Relaxed structures from a DFT study of these cases:
- tetrakis(dimethylamido)hafnium adsorbed on a full inhibitor layer of methoxytrimethylsilane (bound by SiMe3(OMe) + H* → SiC3H9* + CH4O; 2.5 per nm²) on amorphous HfO2 with 6.7 OH per nm²
- the reaction Hf(NMe2)4 → HfC8H24N4(H)* (in which the surface's O-H bond parts, with what it took from the surface in brackets; Hf(NMe2)4 = tetrakis(dimethylamido)hafnium) at a full inhibitor layer of methoxytrimethylsilane (bound by SiMe3(OMe) + H* → SiC3H9* + CH4O; 2.5 per nm²) on amorphous HfO2 with 6.7 OH per nm²
- the reaction O-H* + Hf(NMe2)4 → O-Hf(NMe2)3* + HNMe2 (Hf(NMe2)4 = tetrakis(dimethylamido)hafnium) at a full inhibitor layer of methoxytrimethylsilane (bound by SiMe3(OMe) + H* → SiC3H9* + CH4O; 2.5 per nm²) on amorphous HfO2 with 6.7 OH per nm²
- the reaction O-[C3H9Si]* + Hf(NMe2)4 → O-Hf(NMe2)3* + [C3H9Si]NMe2 (Hf(NMe2)4 = tetrakis(dimethylamido)hafnium) at a full inhibitor layer of methoxytrimethylsilane (bound by SiMe3(OMe) + H* → SiC3H9* + CH4O; 2.5 per nm²) on amorphous HfO2 with 6.7 OH per nm²
- tetrakis(dimethylamido)hafnium adsorbed on a full inhibitor layer of methoxytrimethylsilane (bound by SiMe3(OMe) + H* → SiC3H9* + CH4O; 2.5 per nm²), less one molecule per cell, on amorphous HfO2 with 6.7 OH per nm²
- the reaction O-H* + Hf(NMe2)4 → O-Hf(NMe2)3* + HNMe2 (Hf(NMe2)4 = tetrakis(dimethylamido)hafnium) at a full inhibitor layer of methoxytrimethylsilane (bound by SiMe3(OMe) + H* → SiC3H9* + CH4O; 2.5 per nm²), less one molecule per cell, on amorphous HfO2 with 6.7 OH per nm²
- the reaction Hf(NMe2)4 → HfC8H24N4(H)* (in which the surface's O-H bond parts, with what it took from the surface in brackets; Hf(NMe2)4 = tetrakis(dimethylamido)hafnium) at a full inhibitor layer of methoxytrimethylsilane (bound by SiMe3(OMe) + H* → SiC3H9* + CH4O; 2.5 per nm²), less one molecule per cell, on amorphous HfO2 with 6.7 OH per nm²
- the reaction O-[C3H9Si]* + Hf(NMe2)4 → O-Hf(NMe2)3* + [C3H9Si]NMe2 (Hf(NMe2)4 = tetrakis(dimethylamido)hafnium) at a full inhibitor layer of methoxytrimethylsilane (bound by SiMe3(OMe) + H* → SiC3H9* + CH4O; 2.5 per nm²), less one molecule per cell, on amorphous HfO2 with 6.7 OH per nm²

They can include metastable forms and reference structures, such as a clean host or a free molecule. Learned potentials proposed many of the starting structures, and made any amorphous part.

A slab (C17H62Hf29N4O63Si3), relaxed in r2SCAN+rVV10 with the first 49 atoms held:
178
Lattice="11.0452 0 0 -0.3012 10.8186 0 0 0 32.5" pbc="T T F"
H 3.936 6.808 6
O 4.147 7.473 6.655
H 0.503 1.544 7.021
H 2.618 3.776 7.005
O 1.034 0.885 7.479
O 1.971 3.436 7.627
H 6.892 8.544 7.691
O 1.544 9.102 7.869
O 9.528 8.735 8.066
Hf 3.057 7.979 8.209
H 4.377 10.627 8.22
O 2.018 6.307 8.3
O 4.565 9.685 8.312
O 6.901 8.257 8.61
Hf -0.088 9.996 8.559
O 10.165 4.413 8.75
Hf 2.333 1.742 8.914
O 4.261 1.958 8.916
Hf 1.026 4.792 8.981
H 6.879 6.044 8.958
O 9.872 0.572 9.287
O 6.962 5.309 9.578
O 7.571 2.533 9.751
Hf 8.725 8.243 9.782
O 1.72 0.124 9.932
Hf 5.617 9.168 10.042
O 1.548 3.061 10.13
Hf 8.717 4.309 10.109
O 3.958 7.954 10.117
Hf 5.618 2.347 10.356
O 9.403 6.454 10.389
O 10.53 9.066 10.431
O 5.564 0.263 10.567
Hf 8.797 1.012 10.78
O 7.66 9.826 10.836
O 0.983 5.385 10.872
O 5.046 4.194 10.951
O 6.887 7.56 10.973
O 9.74 2.813 11.216
Hf 6.206 5.764 11.69
O 1.466 8.172 11.661
Hf 0.733 10.249 11.7
Hf -0.152 6.857 11.828
Hf 0.517 3.438 11.92
O 7.726 4.499 11.956
O 4.279 2.079 12.061
O 6.846 1.814 12.203
Hf 3.387 7.977 12.179
O 5.192 9.052 12.168
O 9.973 0.186 12.247
O 0.996 1.512 12.361
O 4.139 6.116 12.375
Hf 5.189 0.309 12.636
O 10.302 5.041 12.611
O 2.779 10.194 12.555
Hf 4.026 3.933 12.777
O 9.373 8.106 12.772
Hf 7.349 8.686 12.774
O 2.068 4.079 13.252
O 6.703 6.888 13.462
O 6.672 10.464 13.533
Hf 7.459 3.168 13.597
O 5.783 4.321 13.552
O 0.421 9.906 13.728
O 0.367 6.934 13.91
Hf 10.73 1.049 13.983
O 3.006 8.137 14.243
O 8.811 1.716 14.288
O -0.083 3.136 14.262
O 4.427 0.192 14.513
Hf 10.311 5.173 14.587
Hf 10.067 8.585 14.717
Hf 2.252 10.135 14.722
O 8.341 4.67 14.805
O 3.832 3.005 14.866
O 7.914 8.747 14.851
O 1.544 1.2 15.046
O 6.472 1.95 14.985
Hf 7.856 0.154 15.202
Hf 1.843 3.222 15.182
H 5.556 4.808 15.177
Hf 7.388 6.526 15.369
O 9.579 10.524 15.38
Hf 1.902 6.99 15.467
O 9.487 6.811 15.604
O 0.973 5.084 15.692
O 0.998 8.706 15.904
Hf 4.822 1.562 15.96
O 5.79 5.298 15.992
O 3.4 0.037 16.652
O 3.282 6.337 16.668
O 6.521 0.213 16.818
H 8.007 3.735 16.917
O 6.976 7.379 17.073
H 10.692 1.857 17.162
O 2.476 3.364 17.213
H 2.844 0.081 17.435
H 0.784 0.541 17.353
H 4.81 8.495 17.51
O 5.024 2.844 17.608
Hf 4.248 4.91 17.701
H 8.436 8.952 17.739
C 0.388 1.427 17.847
H 6.562 6.825 17.754
H 5.935 2.883 17.932
H 7.733 2.404 18.05
C 8.132 3.419 17.955
H 0.467 8.019 18.009
H 1.169 6.372 18.133
H 9.203 3.328 18.152
Si 6.368 10.257 18.31
H 8.801 10.604 18.322
H 9.053 6.425 18.374
C 8.154 9.729 18.447
Si 1.61 2.704 18.487
C 5 9.007 18.452
H 10.87 1.097 18.727
H -0.038 4.554 18.667
O 5.996 5.249 18.675
C 0.849 7.255 18.69
H 4.1 9.55 18.749
H 2.796 7.765 18.845
H 1.501 9.792 19.135
Si 7.441 4.682 19.18
H 5.209 8.261 19.223
H 3.4 1.133 19.264
O 3.344 5.327 19.346
C 8.663 6.076 19.332
C 0.495 3.91 19.367
H 0.044 6.953 19.35
N 1.992 7.749 19.472
H 8.344 9.338 19.452
H 5.545 1.276 19.629
C 6.425 0.637 19.722
C 2.762 1.902 19.704
H 8.204 6.932 19.831
H 7.295 1.272 19.891
H 10.794 3.345 19.935
H 9.491 5.733 19.956
C 1.759 9.113 19.96
H 1.027 4.538 20.08
H 3.401 2.665 20.155
H 2.183 1.441 20.51
H 2.65 9.477 20.469
H 6.287 0.041 20.631
H 5.841 6.317 20.748
H 0.935 9.111 20.671
C 7.388 3.863 20.861
H 6.574 3.148 20.978
H 8.328 3.322 21.016
H 10.547 7.4 21.034
Hf 2.822 6.178 21.118
H 6.286 7.979 21.155
C 5.741 7.088 21.514
H 7.307 4.601 21.662
N 4.348 7.383 21.753
H 4.994 4.414 21.947
C -0.201 7.262 22.07
H 4.304 2.801 22.16
N 2.914 4.415 22.202
N 1.172 6.846 22.2
H 4.682 9.408 22.244
H 6.257 6.75 22.427
C 4.216 3.857 22.474
H 10.147 6.53 22.514
H 1.84 2.626 22.552
H 10.66 8.217 22.592
H 0.899 4.125 22.683
C 4.205 8.505 22.658
H 3.153 8.735 22.834
C 1.878 3.68 22.878
H 4.464 3.887 23.549
C 1.485 6.776 23.624
H 4.679 8.312 23.632
H 2.513 6.446 23.797
H 2.028 3.661 23.97
H 1.365 7.76 24.103
H 0.825 6.072 24.153

A slab (C15H55Hf29N3O63Si3), relaxed in r2SCAN+rVV10 with the first 49 atoms held:
168
Lattice="11.0452 0 0 -0.3012 10.8186 0 0 0 32.5" pbc="T T F"
H 3.936 6.808 6
O 4.147 7.473 6.655
H 0.503 1.544 7.021
H 2.618 3.776 7.005
O 1.034 0.885 7.479
O 1.971 3.436 7.627
H 6.892 8.544 7.691
O 1.544 9.102 7.869
O 9.528 8.735 8.066
Hf 3.057 7.979 8.209
H 4.377 10.627 8.22
O 2.018 6.307 8.3
O 4.565 9.685 8.312
O 6.901 8.257 8.61
Hf -0.088 9.996 8.559
O 10.165 4.413 8.75
Hf 2.333 1.742 8.914
O 4.261 1.958 8.916
Hf 1.026 4.792 8.981
H 6.879 6.044 8.958
O 9.872 0.572 9.287
O 6.962 5.309 9.578
O 7.571 2.533 9.751
Hf 8.725 8.243 9.782
O 1.72 0.124 9.932
Hf 5.617 9.168 10.042
O 1.548 3.061 10.13
Hf 8.717 4.309 10.109
O 3.958 7.954 10.117
Hf 5.618 2.347 10.356
O 9.403 6.454 10.389
O 10.53 9.066 10.431
O 5.564 0.263 10.567
Hf 8.797 1.012 10.78
O 7.66 9.826 10.836
O 0.983 5.385 10.872
O 5.046 4.194 10.951
O 6.887 7.56 10.973
O 9.74 2.813 11.216
Hf 6.206 5.764 11.69
O 1.466 8.172 11.661
Hf 0.733 10.249 11.7
Hf -0.152 6.857 11.828
Hf 0.517 3.438 11.92
O 7.726 4.499 11.956
O 4.279 2.079 12.061
O 6.846 1.814 12.203
Hf 3.387 7.977 12.179
O 5.192 9.052 12.168
O 9.971 0.187 12.247
O 0.998 1.506 12.356
O 4.14 6.118 12.375
Hf 5.193 0.308 12.634
O 10.286 5.04 12.59
O 2.776 10.196 12.554
Hf 4.03 3.934 12.773
O 9.369 8.116 12.79
Hf 7.341 8.654 12.791
O 2.072 4.086 13.235
O 6.724 6.859 13.466
O 6.678 10.447 13.544
Hf 7.453 3.178 13.601
O 5.78 4.328 13.567
O 0.418 9.904 13.731
O 0.387 6.919 13.877
Hf 10.719 1.046 13.974
O -0.084 3.129 14.207
O 2.992 8.151 14.244
O 8.805 1.723 14.299
O 4.42 0.193 14.508
Hf 10.313 5.158 14.561
Hf 10.073 8.596 14.727
Hf 2.247 10.138 14.724
O 3.833 3.004 14.84
O 8.348 4.662 14.843
O 7.884 8.702 14.91
O 1.532 1.196 15.038
O 6.473 1.948 14.99
Hf 1.843 3.218 15.142
H 5.523 4.963 15.147
Hf 7.835 0.168 15.207
Hf 7.474 6.529 15.432
Hf 1.864 6.988 15.436
O 9.552 10.518 15.376
O 9.553 6.806 15.568
O 0.96 5.059 15.658
O 0.966 8.692 15.914
Hf 4.807 1.566 15.952
O 5.771 5.393 15.995
O 3.38 0.07 16.65
O 3.252 6.278 16.574
O 6.446 0.193 16.789
H 10.539 2.254 16.895
H 5.005 8.253 16.906
O 2.523 3.416 17.157
O 7.409 7.047 17.304
H 2.843 0.076 17.449
H 0.558 0.918 17.351
O 5.05 2.878 17.574
Hf 4.245 4.915 17.609
C 0.138 1.864 17.694
H 8.263 3.652 17.773
H 5.958 2.915 17.903
H 6.809 6.546 17.889
C 4.927 8.648 17.92
H 8.339 9.173 17.881
H 3.884 8.925 18.086
H -0.18 8.484 18.248
Si 6.049 10.1 18.206
Si 1.377 3.119 18.347
H 10.443 4.644 18.285
H 0.919 5.522 18.307
H 10.507 1.641 18.526
H 7.482 2.303 18.615
H 5.176 7.835 18.605
C 0.397 4.661 18.726
O 5.91 5.297 18.709
C 7.811 9.716 18.666
C 7.965 3.275 18.758
H 1.505 10.082 18.78
H 8.353 10.638 18.904
H 10.675 7.034 19.247
H 4.704 0.849 19.265
H 8.88 3.061 19.316
O 3.265 5.363 19.254
C -0.055 8.076 19.262
H 8.584 6.435 19.444
H 7.845 9.071 19.548
C 5.607 0.318 19.573
H 2.638 1.4 19.608
Si 6.991 4.589 19.709
N 1.312 8.216 19.727
C 2.198 2.372 19.838
H 0.292 4.808 19.806
C 1.654 9.618 19.772
H 10.293 8.62 19.917
H 6.3 1.055 19.982
H 2.69 9.772 20.078
H 2.981 3.024 20.226
C 8.253 5.83 20.291
H 5.023 10.465 20.39
Hf 2.519 6.719 20.454
H 5.707 6.972 20.514
H 1.002 10.179 20.463
H 1.462 2.216 20.632
H 9.126 5.321 20.705
H 5.336 3.104 20.825
H 7.872 6.503 21.06
C 6.107 3.804 21.156
H 5.926 8.561 21.265
C 5.424 7.586 21.369
N 3.992 7.719 21.434
H 6.797 3.258 21.807
H 5.62 4.573 21.76
N 1.454 5.828 21.946
H 10.783 7.031 21.994
H 3.044 4.471 22.198
H 5.835 7.115 22.277
H 3.954 9.557 22.487
H 10.549 5.398 22.639
C 0.217 6.235 22.568
C 3.57 8.527 22.562
H 2.478 8.591 22.611
H 1.468 3.837 22.681
C 2.092 4.745 22.665
H 3.922 8.113 23.518
H 0.376 6.602 23.595
H 2.303 5.016 23.711

A slab (C9H38Hf28O63Si3), relaxed in r2SCAN+rVV10 with the first 49 atoms held:
141
Lattice="11.0452 0 0 -0.3012 10.8186 0 0 0 30" pbc="T T F"
H 3.936 6.808 6
O 4.147 7.473 6.655
H 0.503 1.544 7.021
H 2.618 3.776 7.005
O 1.034 0.885 7.479
O 1.971 3.436 7.627
H 6.892 8.544 7.691
O 1.544 9.102 7.87
O 9.528 8.735 8.066
Hf 3.057 7.979 8.209
H 4.377 10.627 8.22
O 2.018 6.307 8.3
O 4.565 9.685 8.312
O 6.901 8.257 8.61
Hf -0.088 9.996 8.559
O 10.165 4.413 8.75
Hf 2.333 1.742 8.914
O 4.261 1.958 8.916
Hf 1.026 4.792 8.981
H 6.879 6.044 8.958
O 9.872 0.572 9.287
O 6.962 5.309 9.578
O 7.571 2.533 9.751
Hf 8.725 8.243 9.782
O 1.72 0.124 9.932
Hf 5.617 9.168 10.042
O 1.548 3.061 10.13
Hf 8.717 4.309 10.109
O 3.958 7.954 10.117
Hf 5.618 2.347 10.356
O 9.403 6.454 10.389
O 10.53 9.066 10.431
O 5.564 0.263 10.567
Hf 8.797 1.012 10.78
O 7.66 9.826 10.836
O 0.983 5.385 10.872
O 5.046 4.194 10.951
O 6.887 7.56 10.973
O 9.74 2.813 11.216
Hf 6.206 5.764 11.69
O 1.466 8.172 11.661
Hf 0.733 10.249 11.7
Hf -0.152 6.857 11.828
Hf 0.517 3.438 11.92
O 7.726 4.499 11.956
O 4.279 2.079 12.061
O 6.846 1.814 12.203
Hf 3.387 7.977 12.179
O 5.192 9.052 12.168
O 9.963 0.182 12.263
O 4.173 6.122 12.344
O 0.994 1.493 12.35
Hf 5.175 0.304 12.643
O 10.288 5.045 12.596
O 2.785 10.195 12.568
Hf 4.037 3.957 12.808
O 9.402 8.102 12.799
Hf 7.378 8.693 12.754
O 2.069 4.003 13.154
O 6.739 6.89 13.468
O 6.708 10.463 13.495
Hf 7.489 3.144 13.582
O 5.808 4.31 13.587
O 0.439 9.913 13.733
O 0.385 6.885 13.921
Hf 10.778 1.069 13.994
O -0.065 3.162 14.207
O 2.996 8.106 14.243
O 8.85 1.74 14.312
O 4.496 0.021 14.554
Hf 10.238 5.16 14.581
O 8.295 4.695 14.829
Hf 10.137 8.61 14.752
Hf 2.246 10.087 14.759
O 6.485 1.885 14.939
O 3.864 2.805 14.859
H 5.757 4.869 14.924
O 7.931 8.76 14.863
O 1.545 1.239 15.081
Hf 1.863 3.348 15.111
O 3.209 5.233 15.133
Hf 7.889 0.151 15.17
Hf 7.448 6.657 15.374
Hf 1.9 6.831 15.383
O 9.608 10.533 15.397
O 9.483 6.841 15.62
O 0.76 5.047 15.818
Hf 4.844 1.453 15.932
O 5.856 5.303 15.851
O 0.989 8.646 15.871
O 3.377 0.003 16.682
O 6.643 0.217 16.847
Hf 4.182 4.855 16.894
O 6.796 7.454 17.055
O 2.531 3.459 17.169
O 2.938 6.599 17.214
H -0.042 1.68 17.254
H 2.747 0.155 17.392
H 10.364 3.336 17.419
O 5.097 2.947 17.454
H 6.156 6.983 17.605
H 5.983 3.026 17.824
C 10.932 2.548 17.919
H 8.352 8.802 17.939
H 3.051 7.137 18
H 7.63 4.022 18.112
H 9.084 10.415 18.143
H 5.014 8.662 18.391
Si 6.632 10.54 18.42
Si 1.572 3.124 18.489
H 8.231 5.607 18.548
C 8.309 9.731 18.507
O 5.015 5.641 18.554
H 10.354 2.233 18.794
C 7.721 4.723 18.948
H 0.99 5.474 18.93
H 4.274 10.171 18.934
C 5.17 9.55 19.004
H 1.96 0.76 19.205
H 7.814 1.93 19.16
H 3.448 1.718 19.321
C 7.049 1.233 19.512
C 2.367 1.74 19.474
C 1.428 4.666 19.52
H 8.552 9.505 19.55
H 6.105 1.771 19.596
H 8.385 4.268 19.689
Si 6.11 5.304 19.73
H 2.404 5.002 19.884
H 5.288 9.247 20.045
H 7.025 7.58 20.081
H 4.823 3.268 20.398
H 0.79 4.494 20.391
H 7.333 0.93 20.524
H 2.188 1.865 20.545
C 6.557 6.824 20.714
C 5.347 4.073 20.915
H 5.685 7.267 21.199
H 4.614 4.588 21.542
H 7.272 6.555 21.497
H 6.089 3.621 21.577

A slab (C17H62Hf29N4O63Si3), relaxed in r2SCAN+rVV10 with the first 49 atoms held:
178
Lattice="11.0452 0 0 -0.3012 10.8186 0 0 0 32.5" pbc="T T F"
H 3.936 6.808 6
O 4.147 7.473 6.655
H 0.503 1.544 7.021
H 2.618 3.776 7.005
O 1.034 0.885 7.479
O 1.971 3.436 7.627
H 6.892 8.544 7.691
O 1.544 9.102 7.869
O 9.528 8.735 8.066
Hf 3.057 7.979 8.209
H 4.377 10.627 8.22
O 2.018 6.307 8.3
O 4.565 9.685 8.312
O 6.901 8.257 8.61
Hf -0.088 9.996 8.559
O 10.165 4.413 8.75
Hf 2.333 1.742 8.914
O 4.261 1.958 8.916
Hf 1.026 4.792 8.981
H 6.879 6.044 8.958
O 9.872 0.572 9.287
O 6.962 5.309 9.578
O 7.571 2.533 9.751
Hf 8.725 8.243 9.782
O 1.72 0.124 9.932
Hf 5.617 9.168 10.042
O 1.548 3.061 10.13
Hf 8.717 4.309 10.109
O 3.958 7.954 10.117
Hf 5.618 2.347 10.356
O 9.403 6.454 10.389
O 10.53 9.066 10.431
O 5.564 0.263 10.567
Hf 8.797 1.012 10.78
O 7.66 9.826 10.836
O 0.983 5.385 10.872
O 5.046 4.194 10.951
O 6.887 7.56 10.973
O 9.74 2.813 11.216
Hf 6.206 5.764 11.69
O 1.466 8.172 11.661
Hf 0.733 10.249 11.7
Hf -0.152 6.857 11.828
Hf 0.517 3.438 11.92
O 7.726 4.499 11.956
O 4.279 2.079 12.061
O 6.846 1.814 12.203
Hf 3.387 7.977 12.179
O 5.192 9.052 12.168
O 9.972 0.181 12.261
O 4.175 6.128 12.344
O 1.007 1.492 12.367
Hf 5.186 0.312 12.644
O 10.276 5.042 12.588
O 2.79 10.191 12.581
Hf 7.375 8.69 12.747
Hf 4.031 3.959 12.819
O 9.404 8.107 12.789
O 2.055 4.016 13.143
O 6.746 6.888 13.463
O 6.727 10.468 13.476
Hf 7.477 3.162 13.582
O 5.801 4.316 13.61
O 0.454 9.923 13.732
O 0.382 6.87 13.92
Hf 10.779 1.073 14.001
O -0.068 3.167 14.196
O 8.849 1.752 14.32
O 3.017 8.1 14.263
Hf 10.249 5.166 14.573
O 4.239 10.797 14.564
O 3.816 2.717 14.734
Hf 10.154 8.603 14.722
Hf 2.281 10.042 14.729
O 8.293 4.717 14.843
O 6.48 1.887 14.938
O 7.926 8.754 14.861
H 5.677 4.99 14.962
O 1.5 1.25 15.142
Hf 1.861 3.332 15.092
O 3.245 5.171 15.089
Hf 7.889 0.155 15.155
Hf 7.465 6.678 15.376
Hf 1.959 6.773 15.438
O 9.604 10.524 15.391
O 9.504 6.851 15.631
O 0.761 5.016 15.829
O 0.979 8.63 15.845
Hf 4.812 1.493 15.893
O 5.788 5.459 15.858
O 3.338 0.049 16.67
O 6.683 0.226 16.859
Hf 4.105 5.021 16.959
H 2.581 0.41 17.141
O 2.594 3.425 17.166
O 6.978 7.418 17.156
O 2.819 6.545 17.252
O 5.125 3.034 17.358
H 6.066 3.196 17.491
H 0.084 1.642 17.556
H 6.255 7.002 17.643
H 10.649 7.332 17.559
H 1.151 9.154 17.746
H 10.584 3.298 17.854
H 8.445 8.889 17.886
H 7.726 3.83 18.037
H 9.166 10.502 18.145
C 0.123 2.473 18.271
H 8.342 5.452 18.274
Si 6.709 10.58 18.414
H 5.103 8.657 18.487
C 8.403 9.796 18.489
Si 1.892 2.974 18.59
O 5.147 5.649 18.616
C 10.759 7.065 18.609
H 10.735 5.979 18.688
H 1.764 7.101 18.655
C 7.87 4.609 18.789
C 1.161 9.027 18.833
H 2.531 0.577 19.087
C 5.303 9.555 19.073
H 4.397 10.167 19.074
H 10.675 2.139 19.19
H 9.911 7.491 19.154
N 0.988 7.585 19.163
H 2.121 9.356 19.234
H 3.886 1.68 19.303
H 8.014 1.867 19.276
H 0.339 9.605 19.263
C 2.807 1.571 19.433
C 7.135 1.265 19.521
H 6.26 1.911 19.458
H 8.583 4.213 19.519
H 8.642 9.531 19.526
H 1.331 5.19 19.563
Si 6.34 5.286 19.656
C 2.035 4.395 19.793
H 3.044 4.818 19.765
H 7.39 7.524 19.82
H 5.521 9.265 20.104
H 2.596 1.611 20.507
C 7.011 6.797 20.543
H 7.235 0.947 20.565
H 5.083 3.321 20.574
H 1.847 4.053 20.813
H 4.247 7.7 20.831
H 10.206 0.099 20.98
C 5.673 4.14 20.988
H 9.84 5.859 21.042
H 7.84 6.489 21.185
H 6.284 7.295 21.184
H 0.605 10.696 21.169
H 3.071 6.476 21.285
Hf 0.862 7.75 21.383
H 10.594 4.322 21.462
H 6.475 3.702 21.589
C 3.585 7.384 21.642
C 10.681 10.505 21.639
H 5.022 4.705 21.663
H 3.904 10.081 21.794
C 10.33 5.314 21.858
N 10.479 9.086 21.883
N 2.623 8.418 22.003
H 8.369 9.177 21.997
N 0.452 6.029 22.334
H 4.192 7.076 22.505
C 3.229 9.62 22.526
H 10.958 0.254 22.581
C 9.234 8.846 22.588
H 9.58 5.173 22.651
H 9.108 7.784 22.798
H 2.458 10.346 22.788
H 1.479 4.321 23.038
C 1.152 5.316 23.376
H 3.814 9.405 23.43
H 9.212 9.387 23.544
H 2.034 5.873 23.696
H 0.508 5.166 24.254

A slab (C17H62Hf29N4O63Si3), relaxed in r2SCAN+rVV10 with the first 49 atoms held:
178
Lattice="11.0452 0 0 -0.3012 10.8186 0 0 0 32.5" pbc="T T F"
H 3.936 6.808 6
O 4.147 7.473 6.655
H 0.503 1.544 7.021
H 2.618 3.776 7.005
O 1.034 0.885 7.479
O 1.971 3.436 7.627
H 6.892 8.544 7.691
O 1.544 9.102 7.869
O 9.528 8.735 8.066
Hf 3.057 7.979 8.209
H 4.377 10.627 8.22
O 2.018 6.307 8.3
O 4.565 9.685 8.312
O 6.901 8.257 8.61
Hf -0.088 9.996 8.559
O 10.165 4.413 8.75
Hf 2.333 1.742 8.914
O 4.261 1.958 8.916
Hf 1.026 4.792 8.981
H 6.879 6.044 8.958
O 9.872 0.572 9.287
O 6.962 5.309 9.578
O 7.571 2.533 9.751
Hf 8.725 8.243 9.782
O 1.72 0.124 9.932
Hf 5.617 9.168 10.042
O 1.548 3.061 10.13
Hf 8.717 4.309 10.109
O 3.958 7.954 10.117
Hf 5.618 2.347 10.356
O 9.403 6.454 10.389
O 10.53 9.066 10.431
O 5.564 0.263 10.567
Hf 8.797 1.012 10.78
O 7.66 9.826 10.836
O 0.983 5.385 10.872
O 5.046 4.194 10.951
O 6.887 7.56 10.973
O 9.74 2.813 11.216
Hf 6.206 5.764 11.69
O 1.466 8.172 11.661
Hf 0.733 10.249 11.7
Hf -0.152 6.857 11.828
Hf 0.517 3.438 11.92
O 7.726 4.499 11.956
O 4.279 2.079 12.061
O 6.846 1.814 12.203
Hf 3.387 7.977 12.179
O 5.192 9.052 12.168
O 9.975 0.186 12.26
O 4.175 6.131 12.348
O 1.009 1.495 12.371
Hf 5.191 0.314 12.646
O 10.267 5.039 12.578
O 2.788 10.192 12.582
Hf 4.029 3.957 12.818
O 9.398 8.116 12.804
Hf 7.367 8.667 12.76
O 2.05 4.031 13.139
O 6.761 6.865 13.46
O 6.739 10.46 13.478
Hf 7.461 3.173 13.58
O 5.792 4.327 13.622
O 0.452 9.926 13.731
O 0.401 6.859 13.9
Hf 10.772 1.075 13.998
O -0.067 3.165 14.187
O 8.843 1.765 14.327
O 3.022 8.099 14.267
Hf 10.26 5.161 14.56
O 4.241 10.782 14.564
O 3.797 2.698 14.701
Hf 10.156 8.611 14.722
Hf 2.281 10.043 14.723
O 6.464 1.879 14.91
O 8.297 4.722 14.856
O 7.885 8.725 14.914
H 5.58 5.145 14.963
O 1.486 1.244 15.146
Hf 1.862 3.332 15.084
O 3.235 5.156 15.104
Hf 7.87 0.176 15.154
Hf 7.512 6.65 15.404
Hf 1.955 6.769 15.433
O 9.583 10.519 15.381
O 9.549 6.849 15.602
O 0.76 5.011 15.825
O 0.973 8.627 15.833
Hf 4.798 1.498 15.883
O 5.716 5.597 15.855
O 3.314 0.077 16.669
O 6.611 0.251 16.835
Hf 4.08 5.04 16.993
H 2.537 0.477 17.072
O 2.591 3.417 17.165
O 5.152 3.067 17.287
O 2.793 6.554 17.261
H 6.093 3.253 17.386
O 7.343 7.039 17.353
H 4.982 8.539 17.37
H -0.018 1.708 17.463
H 10.482 7.143 17.548
H 10.517 3.388 17.703
H 0.878 9.193 17.681
H 6.521 6.787 17.791
H 8.467 8.992 17.796
C 0.018 2.557 18.157
H 8.1 4.791 18.338
Si 6.42 10.314 18.306
C 5.112 8.992 18.356
H 8.856 10.631 18.398
Si 1.786 3.014 18.55
C 8.193 9.765 18.514
C 10.582 7.02 18.627
H 1.591 7.197 18.642
H 4.148 9.435 18.619
O 5.108 5.521 18.702
H 7.467 3.186 18.766
C 0.846 9.088 18.772
H 10.576 5.953 18.852
H 2.429 0.611 19.019
H 10.527 2.262 19.066
C 7.671 4.189 19.146
H 9.718 7.493 19.097
N 0.788 7.643 19.134
H 5.335 8.184 19.053
H 1.754 9.511 19.204
H -0.04 9.596 19.157
H 5.66 1.468 19.403
H 1.345 5.299 19.387
C 2.606 1.593 19.451
H 3.686 1.741 19.49
H 8.35 9.356 19.518
C 6.408 0.727 19.688
C 1.91 4.443 19.74
Si 6.178 5.094 19.847
H 8.437 4.074 19.921
H 2.952 4.755 19.858
H 7.316 1.271 19.96
H 7.523 7.173 20.023
H 2.238 1.576 20.482
H 6.049 0.213 20.586
H 1.534 4.154 20.724
C 6.894 6.6 20.711
H 4.855 3.175 20.766
H 9.891 0.086 20.924
H 4.216 8.252 20.859
H 3.161 6.866 21.093
H 6.131 7.272 21.106
H 0.302 10.759 21.06
C 5.349 4.057 21.177
H 9.703 5.991 21.234
Hf 0.725 7.882 21.351
H 10.499 4.449 21.555
H 7.507 6.278 21.558
C 3.538 7.782 21.578
C 10.403 10.545 21.57
H 4.596 4.64 21.716
H 3.536 10.478 21.782
H 6.085 3.711 21.91
N 2.449 8.678 21.939
N 10.268 9.127 21.861
C 10.286 5.44 21.984
H 8.159 9.129 22.01
N 0.456 6.152 22.325
H 10.688 0.321 22.495
H 4.115 7.466 22.458
C 2.909 9.928 22.498
C 9.048 8.855 22.594
H 8.972 7.795 22.839
H 2.06 10.56 22.765
H 1.57 4.456 22.917
H 9.634 5.298 22.859
C 1.271 5.447 23.287
H 3.506 9.759 23.404
H 2.178 6.014 23.506
H 9.018 9.425 23.534
H 0.729 5.295 24.231
